Relaxed structures: OsRe on amorphous HfSiO4

The learned potential PET-MAD made the oxide and the electrode by melting and quenching. DFT then relaxed the atoms toward forces of 0.1 eV/Å.

A periodic stack of oxide and electrode (Hf19O76Os42Re42Si19), relaxed in r2SCAN:
198
Lattice="10.5 0 0 0 10.5 0 0 0 27.4349" pbc="T T T"
O 3.927 0.859 0.045
O 10.331 7.724 0.07
Hf 8.588 6.107 0.256
O 1.593 10.024 0.336
O 10.036 2.919 0.44
O 4.377 8.538 0.578
O 7.227 4.742 0.652
Si 5.929 3.849 0.964
O 4.506 4.75 1.01
O 9.517 0.078 1.443
Hf 1.138 6.804 1.568
O 3.224 6.686 1.739
O 7.715 7.329 1.776
Hf 7.923 9.32 1.929
Si 1.861 10.086 1.951
Hf 9.98 1.958 2.102
O 9.946 5.795 2.066
Si 4.688 9.075 2.125
O 6.094 9.919 2.076
Si 3.444 5.156 2.247
O 1.882 4.671 2.257
O 5.98 3.139 2.399
O 0.982 8.776 2.429
O 3.384 9.988 2.445
O 1.307 1.002 2.59
O 8.213 1.962 2.911
O 4.918 7.965 3.262
Si 7.144 3.011 3.542
O 8.923 8.641 3.62
O 7.807 4.497 3.707
O 4.129 4.856 3.662
Hf 8.064 6.479 3.731
O 1.423 6.77 3.704
O 0.171 2.945 3.779
Hf 0.524 4.97 3.942
Hf 0.228 8.275 4.439
Hf 1.616 1.694 4.645
O 9.748 6.338 4.805
O 1.475 10.082 4.752
O 6.548 2.372 4.896
O 3.465 1.911 5.07
O 6.818 7.001 5.074
O 2.012 4.315 5.164
Si 3.527 4.945 5.203
Hf 5.026 7.766 5.256
O 4.519 9.701 5.406
O 3.583 6.482 5.625
O 4.606 4.131 6.124
Hf 5.082 2.09 6.159
O 0.818 1.21 6.443
O 0.153 8.857 6.382
Si 1.185 10.096 6.423
Si 4.176 9.722 7.003
O 2.558 9.803 7.226
O 4.859 8.318 7.442
O 4.933 0.559 7.524
Re 5.446 4.253 8.021
Os 0.39 3.188 8.206
Os 6.941 2.732 9.512
Re 4.223 2.785 9.571
Re 5.063 8.179 9.641
Os 5.164 0.404 9.745
Os 4.295 5.613 9.674
Os 1.774 1.826 9.845
Re 9.533 1.942 9.79
Re 9.659 4.678 9.799
Os 7.076 5.37 9.755
Os 1.787 4.583 9.889
Re 10.206 7.192 9.999
Os 7.76 8.026 9.983
Re 7.704 0.143 10.067
Re 2.316 7.257 10.079
Os 2.59 9.91 10.157
Os 10.398 10.029 10.185
Re 5.466 4.013 11.464
Re 5.843 6.675 11.625
Os 0.348 3.241 11.717
Os 8.105 3.718 11.717
Re 6.223 9.383 11.782
Re 6.517 1.607 11.888
Re 2.985 2.938 11.87
Re 3.331 5.611 12.04
Os 0.672 5.883 12.006
Re 8.474 6.421 11.969
Re 3.713 8.323 12.022
Re 1.14 8.601 12.047
Os 4.079 0.513 12.104
Re 8.803 9.126 12.135
Re 1.357 0.79 12.22
Os 9.136 1.242 12.233
Os 6.934 5.128 13.69
Os 1.85 4.328 13.834
Re 9.625 4.736 13.787
Re 9.959 7.444 13.949
Os 7.227 7.778 13.928
Re 4.58 4.064 13.972
Re 4.733 6.791 13.958
Re 2.136 7.019 14.003
Re 5.079 9.443 14.037
Os 5.389 1.677 14.146
Os 2.526 9.756 14.088
Os 10.287 10.14 14.073
Re 7.593 10.481 14.12
Os 7.926 2.69 14.195
Re 2.837 1.879 14.293
Re 0.137 2.302 14.258
Os 0.634 5.729 15.847
Re 3.332 5.394 15.944
Re 8.447 6.215 15.872
Re 8.773 8.865 16.008
Os 1.325 0.665 16.146
Re 9.22 1.082 16.09
Os 5.843 6.381 16.136
Re 3.693 8.115 16.1
Re 0.921 8.478 16.055
Os 4.114 0.28 16.208
Re 6.226 9.036 16.185
Re 6.59 1.344 16.277
Os 1.695 3.349 16.283
Os 9.462 3.751 16.297
Os 6.834 4.053 16.341
Os 4.405 2.914 16.457
Os 10.008 7.2 17.773
Os 2.159 6.84 17.913
Os 2.418 9.487 17.925
Os 10.222 9.992 17.943
Os 2.811 1.665 18.116
Re 0.194 2.184 18.085
Re 7.347 7.568 18.131
Os 7.509 10.284 18.07
Os 8.053 2.464 18.163
Re 0.436 4.843 18.202
Os 3.23 4.379 18.296
Re 8.2 5.074 18.299
Os 5.012 9.246 18.392
Os 5.498 1.509 18.543
Re 4.903 6.711 18.577
Re 5.668 3.965 18.757
Os 3.688 0.187 19.903
Os 3.201 8.012 19.861
O 9.976 9.794 20.128
O 7.999 7.835 20.172
O 8.408 5.117 20.469
O 5.708 4.44 20.75
Hf 3.788 5.297 20.943
Si 9.179 8.622 20.945
Hf 6.741 6.244 21
Hf 10.389 0.992 21.218
O 1.839 1.2 21.333
O 4.351 1.416 21.532
O 9.545 2.738 21.494
O 2.74 3.71 21.458
O 2.281 6.727 21.473
Si 9.25 4.316 21.616
O 10.278 7.667 21.631
Si 2.951 2.211 21.872
O 0.151 5.087 21.854
O 8.482 9.581 22.094
Si 0.809 6.543 22.165
O 4.996 6.003 22.594
O 7.182 7.391 22.633
O 8.204 4.512 22.877
O 5.987 9.799 22.971
O 6.962 2.114 23.141
Si 7.35 8.909 23.077
O 0.226 0.362 23.153
Hf 5.357 1.077 23.262
O 3.228 2.224 23.523
O 0.944 6.637 23.787
Si 7.387 3.508 23.855
O 3.338 4.761 24.073
Si 4.867 5.38 24.092
O 5.974 4.189 24.281
Si 0.794 0.007 24.591
Si 2.741 3.373 24.614
O 7.893 9.046 24.615
O 1.155 3.413 24.78
O 2.391 10.495 24.878
O 8.331 3.167 25.123
O 0.28 9.017 25.238
O 5.004 1.062 25.257
O 4.882 6.179 25.5
Hf 0.871 7.036 25.674
O 10.484 0.918 25.775
O 2.756 7.999 25.95
O 5.599 8.993 25.869
O 3.438 3.052 26.038
Hf 10.074 3.323 25.95
Si 7.159 8.635 26.002
Hf 3.776 9.815 26.223
O 9.934 5.361 26.269
O 7.513 7.104 26.399
Si 4.552 1.99 26.535
O 1.932 6.022 27.142
Hf 3.85 6.754 27.081
Hf 10.161 9.84 27.061
O 5.775 2.781 27.206
O 8.03 9.45 27.199

A periodic stack of oxide and electrode (Hf19O76Os42Re42Si19), relaxed in r2SCAN:
198
Lattice="10.5 0 0 0 10.5 0 0 0 26.9488" pbc="T T T"
Si 3.494 4.285 0.038
O 3.082 8.536 0.126
Si 2.644 10.103 0.171
Si 6.695 3.921 0.282
O 7.088 5.495 0.252
O 2.998 5.843 0.253
Si 6.228 6.881 0.268
O 0.006 6.149 0.676
O 7.152 8.068 0.788
Si 10.118 10.486 0.777
O 6.482 0.343 0.896
O 3.733 0.466 1.011
Si 3.415 7.215 1.06
O 1.277 10.416 1.092
O 4.984 6.909 1.326
O 3.046 3.506 1.407
O 7.264 3.26 1.633
O 9.371 9.307 1.563
O 9.833 1.323 1.666
Si 5.117 0.501 1.822
Hf 7.5 9.382 2.173
O 0.333 3.387 2.279
O 2.621 7.525 2.421
Hf 0.166 5.366 2.472
O 5.178 1.768 2.778
Hf 8.768 2.88 2.847
O 5.266 9.685 2.778
Hf 1.055 1.444 2.894
Si 3.081 3.873 2.97
O 8.972 4.807 3.275
O 2.12 5.116 3.283
O 7.95 0.68 3.354
O 2.661 2.459 3.719
O 4.512 4.134 3.695
O 7.055 8.317 3.85
O 0.348 6.811 3.968
O 1.289 10.34 4.035
O 4.668 7.004 4.201
Hf 2.507 7.005 4.349
O 10.32 2.041 4.38
Hf 4.636 2.028 4.644
O 7.741 2.799 4.775
Hf 5.085 9.156 4.763
Si 7.643 1.137 4.876
O 6.152 0.598 5.229
Hf 5.083 5.374 5.245
Si 7.427 7.548 5.229
O 3.7 0.395 5.265
O 7.159 5.927 5.269
O 3.329 8.534 5.408
Si 10.272 7.151 5.471
O 8.923 8.035 5.519
O 3.063 5.537 5.734
Hf 1.937 9.971 5.812
O 1.042 8.043 5.935
O 8.78 0.689 5.95
Si 10.11 1.653 5.971
O 5.343 3.37 5.954
O 9.885 5.766 6.178
O 6.26 8.184 6.187
Hf 8.412 4.495 6.356
O 0.879 0.961 6.661
O 9.781 3.056 6.719
Re 3.112 5.278 7.684
Re 5.287 3.859 7.904
Re 5.686 7.441 8.185
Re 5.752 1.24 8.701
Os 9.635 3.578 8.807
Re 2.93 7.406 8.854
Os 7.306 4.742 8.962
Os 1.088 5.055 8.979
Os 7.228 9.47 9.04
Os 8.356 1.268 9.086
Os 8.158 7.116 9.325
Re 4.512 9.318 9.292
Os 9.921 9.754 9.251
Re 0.88 1.567 9.491
Re 0.236 7.322 9.717
Os 4.829 5.728 9.791
Re 3.475 1.222 9.898
Os 2.932 3.744 10.026
Os 1.819 9.555 9.963
Os 5.492 3.167 10.296
Re 6.068 7.991 10.829
Re 8.197 2.985 10.983
Os 6.683 0.579 11.057
Os 9.46 5.465 11.055
Re 9.744 0.789 11.309
Re 0.344 3.253 11.307
Os 3.436 7.661 11.278
Os 8.532 8.922 11.271
Os 1.712 5.582 11.525
Re 6.867 5.466 11.586
Os 1.798 0.816 11.887
Os 0.208 7.745 12.122
Re 4.277 10.04 12.051
Os 3.886 2.35 12.189
Re 4.123 4.994 12.242
Re 6.2 3.226 12.776
Os 8.265 7.028 13.109
Os 8.031 1.341 13.176
Re 5.31 7.128 13.192
Os 6.812 9.38 13.183
Re 2.004 3.547 13.405
Re 8.739 4.034 13.394
Os 1.95 9.171 13.416
Re 0.187 5.535 13.55
Os 9.698 9.747 13.627
Os 0.056 1.81 13.684
Re 2.78 6.771 13.72
Os 5.457 1.051 14.059
Re 2.946 0.951 14.224
Re 6.481 5.222 14.412
Re 4.402 9.131 14.748
Re 4.267 3.701 14.818
Os 0.274 7.629 14.928
Re 7.145 2.706 15.187
Os 6.66 7.799 15.349
Os 9.033 0.922 15.627
Re 1.86 5.165 15.553
Os 8.72 5.981 15.639
Re 0.891 10.446 15.633
Re 9.879 3.543 15.818
Os 4.429 6.285 15.763
Re 6.714 10.354 15.906
Re 1.777 2.496 15.986
Re 2.394 8.238 16.137
Re 8.864 8.763 16.145
Re 5.188 2.076 16.818
Os 3.228 0.21 16.895
Re 6.342 4.652 16.98
Re 3.725 4.043 17.355
Re 0.15 6.842 17.382
Os 5.153 8.666 17.404
Os 7.774 2.499 17.545
Os 7.388 6.944 17.701
Re 10.352 1.666 17.76
Os 0.96 4.236 17.881
Os 8.84 4.717 17.95
Re 2.533 6.328 17.894
Re 0.712 9.494 17.924
Os 8.495 10.406 18.055
Os 6.011 0.221 18.264
Os 5.024 6.365 18.342
Re 2.604 2.127 18.418
Os 2.938 8.662 18.597
Os 9.196 8.197 18.862
O 9.163 4.761 20.164
O 9.972 1.747 20.319
O 2.264 2.382 20.445
Hf 0.319 3.511 20.378
O 8.934 7.435 20.742
O 6.793 5.703 21.102
Si 8.37 5.834 21.052
O 7.714 0.877 21.478
O 3.855 4.221 21.573
Si 9.217 1.445 21.758
Si 2.811 3.062 21.833
O 6.048 2.855 22.056
Si 9.745 7.491 22.226
O 0.825 7.591 22.182
O 1.38 3.851 22.26
O 9.15 2.957 22.434
Hf 5.592 4.774 22.371
Si 6.532 1.397 22.473
O 9.165 5.958 22.514
O 5.331 0.342 22.639
O 10.021 0.461 22.726
O 3.083 2.095 23.109
O 9.029 8.563 23.186
O 2.013 9.87 23.297
O 4.457 6.167 23.459
O 6.575 7.752 23.514
Hf 2.064 7.818 23.744
Hf 3.773 0.294 23.882
O 7.344 1.634 23.936
O 6.911 4.693 23.89
O 4.036 8.585 24.129
Hf 8.343 3.524 24.23
Si 5.166 7.388 24.229
Si 7.884 8.272 24.329
Hf 0.452 0.139 24.444
Hf 1.281 3.844 24.36
O 1.483 5.992 24.514
O 0.454 2.106 24.657
O 9.936 4.569 25.031
O 0.7 8.365 25.072
O 7.455 9.601 25.111
O 8.551 7.179 25.305
O 5.012 0.788 25.386
O 2.357 0.187 25.656
O 2.723 3.718 25.71
Hf 10.352 6.52 25.727
Hf 6.848 0.823 25.772
O 5.512 7.121 25.785
O 7.414 2.945 26.091
O 9.78 0.126 26.179
O 5.089 3.951 26.929

A periodic stack of oxide and electrode (Hf19O76Os42Re42Si19), relaxed in r2SCAN:
198
Lattice="10.5 0 0 0 10.5 0 0 0 26.8588" pbc="T T T"
O 6.097 1.321 0.096
Hf 5.657 3.419 0.189
Si 3.916 5.772 0.219
O 8.867 8.411 0.211
O 3.841 0.26 0.343
O 9.128 0.809 0.33
O 5.116 6.79 0.562
O 5.993 9.284 0.61
O 1.72 8.849 0.704
Si 5.327 0.212 1.028
O 3.773 4.371 1.119
Hf 2.029 0.382 1.192
O 2.513 6.521 1.191
O 8.938 6.229 1.472
Si 5.55 7.983 1.525
Si 9.148 0.971 1.947
O 0.241 4.152 1.851
O 6.421 4.169 1.908
Hf 2.078 3.969 2.267
O 0.207 0.614 2.399
O 2.324 2.015 2.391
O 6.793 7.621 2.439
O 4.282 8.489 2.367
O 8.698 2.419 2.473
Hf 8.585 8.284 2.486
O 8.282 10.209 2.469
O 5.313 0.556 2.567
Hf 8.837 4.417 2.639
Hf 2.332 7.911 2.725
O 2.476 9.939 3.048
O 0.314 8.117 3.184
Si 5.869 4.524 3.44
O 4.976 5.905 3.449
O 4.957 3.34 4.067
O 2.142 4.56 4.118
O 9.834 5.231 4.149
Hf 1.357 0.815 4.204
O 7.296 4.733 4.171
Hf 4.603 10.086 4.164
O 2.959 7.209 4.421
O 8.691 8.312 4.479
Si 4.548 6.877 4.729
Si 10.263 8.378 4.733
O 0.756 2.51 4.945
O 5.215 8.342 4.862
O 3.171 0.876 5.018
O 5.704 0.674 5.317
O 0.401 9.805 5.261
Si 1.619 3.788 5.428
Si 9.993 5.731 5.648
Hf 4.699 2.28 5.74
O 0.214 7.188 5.72
O 4.982 6.027 6.023
O 2.895 3.362 6.33
O 0.596 4.705 6.366
O 8.616 5.709 6.486
O 6.116 3.365 6.674
Hf 6.626 5.25 6.763
Os 0.659 9.812 7.425
Re 9.631 1.915 8.31
Re 2.849 3.011 8.371
Re 0.275 4.121 8.441
Os 8.779 5.938 8.598
Re 4.265 0.515 8.689
Os 5.554 2.869 8.65
Os 2.552 8.756 8.731
Re 0.069 7.718 8.925
Re 5.304 8.726 8.944
Os 7.752 8.178 9.043
Re 6.937 0.664 9.073
Re 1.642 0.866 9.091
Re 9.437 9.999 9.135
Os 8.039 3.54 9.333
Os 2.196 5.767 9.404
Os 6.099 5.842 9.377
Os 4.235 4.503 10.292
Os 1.645 3.425 10.547
Re 4.013 7.302 10.507
Re 10.124 2.013 10.633
Re 3.857 1.942 10.72
Os 10.375 5.385 10.728
Re 6.523 2.291 10.995
Os 1.427 7.678 10.977
Re 2.859 9.905 10.976
Re 5.478 10.381 10.982
Os 7.809 5.662 11.14
Re 9.142 7.948 11.287
Os 6.518 8.002 11.31
Re 0.193 10.202 11.463
Os 8.056 0.136 11.563
Re 2.359 5.448 12.005
Re 8.583 3.43 12.072
Re 5.139 6.097 12.524
Re 1.771 1.513 12.62
Re 4.775 3.461 12.69
Os 4.419 8.662 12.829
Re 0.492 3.919 13.01
Re 0.224 6.717 13.145
Os 4.099 0.768 13.21
Re 1.711 9.141 13.26
Os 9.624 1.402 13.385
Os 7.785 7.049 13.442
Os 6.736 1.655 13.512
Re 6.753 9.526 13.537
Re 6.943 4.526 13.629
Os 9.467 9.18 13.59
Os 2.913 6.887 14.018
Os 2.798 3.421 14.167
Os 4.761 5.141 14.944
Os 9.426 5.102 14.875
Os 5.362 7.674 15.082
Os 0.61 0.015 15.226
Os 8.147 2.902 15.236
Os 1.411 5.197 15.327
Re 0.333 2.708 15.384
Re 0.293 7.822 15.449
Re 8.541 0.369 15.479
Re 2.943 9.153 15.483
Re 5.301 10.367 15.534
Re 2.918 1.3 15.556
Os 5.386 2.703 15.636
Os 7.171 5.842 15.784
Os 7.907 8.352 15.777
Os 3.106 6.692 16.606
Os 3.258 3.88 16.756
Re 9.561 6.572 17.199
Os 9.717 9.406 17.32
Re 7.15 1.935 17.404
Re 9.855 3.94 17.352
Re 5.313 6.065 17.48
Re 4.482 8.934 17.528
Re 2.03 10.447 17.548
Os 4.443 1.182 17.61
Re 6.891 9.97 17.572
Os 9.685 1.331 17.738
Os 1.518 2.497 17.715
Os 1.365 8.014 17.746
Os 1.228 5.408 17.984
Os 5.443 3.689 18.223
Os 7.268 7.526 18.153
Re 7.603 4.933 18.265
Re 8.149 2.864 19.355
Si 3.664 1.862 19.649
O 2.109 2.041 20.145
O 4.421 3.355 20.054
O 3.401 8.785 20.48
O 4.361 1.087 21.036
O 1.774 6.497 21.037
O 7.11 2.767 21.186
Si 3.096 7.403 21.226
O 4.419 6.484 21.378
O 9.836 1.934 21.568
Hf 1.254 2.199 21.924
Hf 5.157 2.869 21.877
O 1 4.151 22.024
Hf 3.853 9.963 22.072
Si 1.12 5.69 22.314
O 1.85 0.175 22.424
O 6.861 6.182 22.479
O 7.961 10.407 22.451
Hf 8.209 1.838 22.611
O 5.638 9.171 22.56
Si 5.296 6.142 22.702
O 10.249 6.342 22.815
O 2.848 8.108 22.754
O 3.254 2.754 22.914
O 5.012 4.558 23.033
O 5.959 1.689 23.347
Si 7.088 9.325 23.257
O 2.267 5.813 23.569
Hf 8.477 6.152 23.627
O 8.036 8.119 23.749
O 8.447 3.908 23.755
O 0.834 1.905 24.044
O 4.628 6.913 23.998
Si 3.01 7.212 24.184
O 3.679 10.388 24.207
Hf 1.545 10.421 24.364
Hf 3.501 4 24.454
O 8.402 1.563 24.712
O 10.249 9.795 24.787
O 6.779 9.959 24.81
Hf 5.228 0.825 24.961
O 2.066 8.34 25.062
Si 8.528 3.13 25.196
O 4.402 2.539 25.516
Si 0.859 2.588 25.53
O 1.939 3.752 25.648
O 8.533 6.117 25.609
O 2.959 6.482 25.848
Hf 8.641 10.076 25.777
O 9.958 3.25 25.946
O 4.792 4.91 25.892
O 7.352 3.603 26.164
O 1.373 1.198 26.289
O 0.363 6.779 26.496
Si 1.785 7.503 26.612
Si 9.277 6.815 26.835

A periodic stack of oxide and electrode (Hf19O76Os42Re42Si19), relaxed in r2SCAN:
198
Lattice="10.5 0 0 0 10.5 0 0 0 27.6565" pbc="T T T"
O 9.127 3.268 0.027
O 3.716 9.745 0.019
Si 8.721 8.728 0.178
O 1.763 2.917 0.456
O 8.374 10.31 0.477
Hf 7.384 3.95 0.606
O 5.51 7.425 0.79
O 1.124 0.141 0.897
O 4.144 1.565 1.068
Hf 10.479 4.132 1.112
O 2.557 7.658 1.255
O 8.588 7.865 1.515
O 6.975 2.006 1.556
Si 7.475 0.434 1.654
O 5.527 4.218 1.845
Hf 4.59 8.843 1.808
Hf 2.038 1.531 1.908
O 8.664 4.897 1.874
O 6.067 10.177 1.979
O 0.54 6.028 2.251
O 0.302 2.592 2.509
Si 1.802 7.023 2.572
O 3.113 10.055 2.682
Hf 5.155 2.36 2.756
O 8.425 0.339 3.003
Hf 9.027 6.603 2.957
O 3.186 2.769 3.213
O 1.069 8.392 3.213
Hf 5.199 5.653 3.344
O 7.034 6.334 3.496
O 5.007 7.909 3.514
O 2.935 6.359 3.57
Si 2.011 9.626 3.81
O 1.416 0.675 3.969
O 8.548 8.353 4.133
Hf 10.09 1.919 4.305
O 5.876 3.74 4.25
O 8.342 2.785 4.382
Si 8.421 9.947 4.389
O 4.785 1.297 4.478
O 9.493 5.668 4.693
Hf 6.612 7.787 5.006
O 2.623 9.01 5.132
O 6.928 9.897 5.066
O 9.541 0.212 5.229
Hf 2.904 2.173 5.212
Si 7.088 3.282 5.26
O 5.136 6.15 5.287
O 0.873 2.937 5.433
Hf 3.495 7.298 5.625
O 3.201 3.931 6.063
Si 8.668 5.667 6.072
Hf 5.355 0.255 6.231
O 6.576 2.06 6.216
O 7.598 4.456 6.218
O 5.064 8.622 6.279
O 7.799 6.994 6.358
O 3.373 0.687 6.495
O 2.022 6.348 6.524
Hf 1.209 4.527 6.832
O 9.847 5.469 7.185
Re 3.813 3.77 8.046
Re 6.553 1.894 8.237
Os 5.324 8.284 8.32
Os 3.607 1.404 8.425
Os 2.937 6.398 8.449
Os 9.26 1.244 8.682
Os 9.571 6.691 8.828
Os 1.367 2.851 8.944
Re 1.134 0.11 8.995
Re 6.99 10.072 8.988
Os 1.161 8.088 9.409
Os 9.345 9.26 9.502
Re 3.661 9.183 9.681
Re 5.168 6.125 9.783
Re 5.607 3.524 9.881
Re 7.424 7.465 9.867
Os 7.712 4.885 10.032
Os 9.692 3.302 10.079
Re 3.093 4.455 10.334
Re 0.726 5.512 10.34
Re 5.211 0.75 10.43
Re 2.459 1.171 10.74
Os 7.683 1.7 10.683
Os 2.955 7.023 11.02
Os 10.153 0.761 11.11
Os 9.872 7.454 11.44
Re 7.807 9.66 11.627
Os 1.524 9.252 11.739
Os 1.174 3.287 11.778
Re 5.311 8.399 11.758
Os 4.15 2.901 12.02
Re 6.873 3.737 12.218
Os 9.416 4.863 12.19
Re 7.161 6.473 12.177
Os 4.742 5.634 12.372
Re 3.771 10.339 12.424
Os 6.22 1.341 12.842
Re 1.322 5.921 12.944
Re 9.006 2.203 13.006
Re 1.223 0.975 13.238
Re 9.874 9.419 13.195
Os 3.34 7.72 13.442
Re 2.476 3.553 14.031
Os 7.354 8.22 14.026
Re 9.58 6.759 14.072
Os 7.748 0.219 14.341
Os 3.973 1.455 14.286
Os 5.258 3.887 14.262
Re 10.473 3.898 14.352
Re 7.833 4.736 14.387
Re 5.179 9.476 14.474
Re 5.585 6.413 14.809
Re 2.416 9.726 14.807
Re 3.131 5.746 15.115
Re 10.149 0.773 15.246
Os 1.187 7.544 15.218
Os 9.296 8.921 15.708
Os 1.849 1.73 15.772
Os 8.503 2.599 15.807
Re 6.049 1.609 15.897
Re 7.731 6.81 16.264
Re 4.065 3.291 16.53
Re 6.574 4.306 16.615
Os 4.421 8.301 16.62
Re 6.718 9.651 16.585
Os 1.599 4.092 16.717
Re 9.425 4.927 16.714
Re 3.866 0.409 16.776
Os 1.965 9.119 17.233
Re 4.635 5.864 17.346
Os 2.244 6.577 17.438
Re 10.254 7.398 17.51
Re 10.332 2.296 17.593
Os 10.472 10.336 17.807
Os 7.903 1.043 17.864
Os 2.381 2.006 18.174
Os 6.346 7.5 18.178
Os 5.795 2.55 18.32
Os 8.438 8.993 18.348
Re 8.203 3.569 18.512
Re 0.523 5.088 18.702
Os 3.338 4.239 18.815
Os 8.618 6.237 19.027
Os 6.086 5.033 19.113
O 0.37 4.449 20.631
O 8.451 3.661 20.968
Si 9.196 5.172 21.025
O 7.208 9.343 20.971
O 2.892 3.434 21.06
O 7.763 6.204 21.273
O 5.154 0.592 21.588
O 5.9 3.421 21.719
Si 1.61 4.264 21.664
Si 6.694 0.104 21.835
O 7.659 1.399 21.825
Si 7.44 2.98 22.03
Hf 4.351 2.34 22.097
O 2.111 5.708 22.179
Hf 7.369 7.828 22.296
O 9.737 5.368 22.558
O 0.998 3.395 22.902
O 2.004 8.206 23.01
O 5.7 7.267 23.156
O 2.364 1.238 23.367
O 6.911 9.925 23.36
Si 2.041 6.664 23.477
O 7.763 3.431 23.554
O 8.87 7.612 23.566
O 3.463 3.446 23.787
O 5.413 1.86 23.94
Si 9.62 6.219 23.915
Si 1.981 2.718 23.963
Hf 2.458 9.814 24.011
O 3.43 6.389 24.32
O 0.69 6.37 24.379
Si 5.042 6.544 24.414
O 4.302 9.556 24.45
O 5.816 5.023 24.482
Si 7.374 4.366 24.812
Hf 5.791 0.153 24.854
O 8.603 5.406 24.962
Hf 4.747 3.268 25.399
O 1.468 2.923 25.466
O 1.698 9.589 25.703
O 5.413 7.205 25.827
O 6.784 3.396 26.029
O 3.967 1.518 26.089
O 3.486 4.249 26.528
Si 1.939 3.834 26.764
O 7.552 8.208 26.811
O 5.967 0.329 26.859
Si 6.39 7.106 27.131
O 0.909 4.991 27.179
O 6.999 5.635 27.301
O 10.213 8.521 27.287
Si 4.458 0.659 27.387
Hf 1.575 9.063 27.59
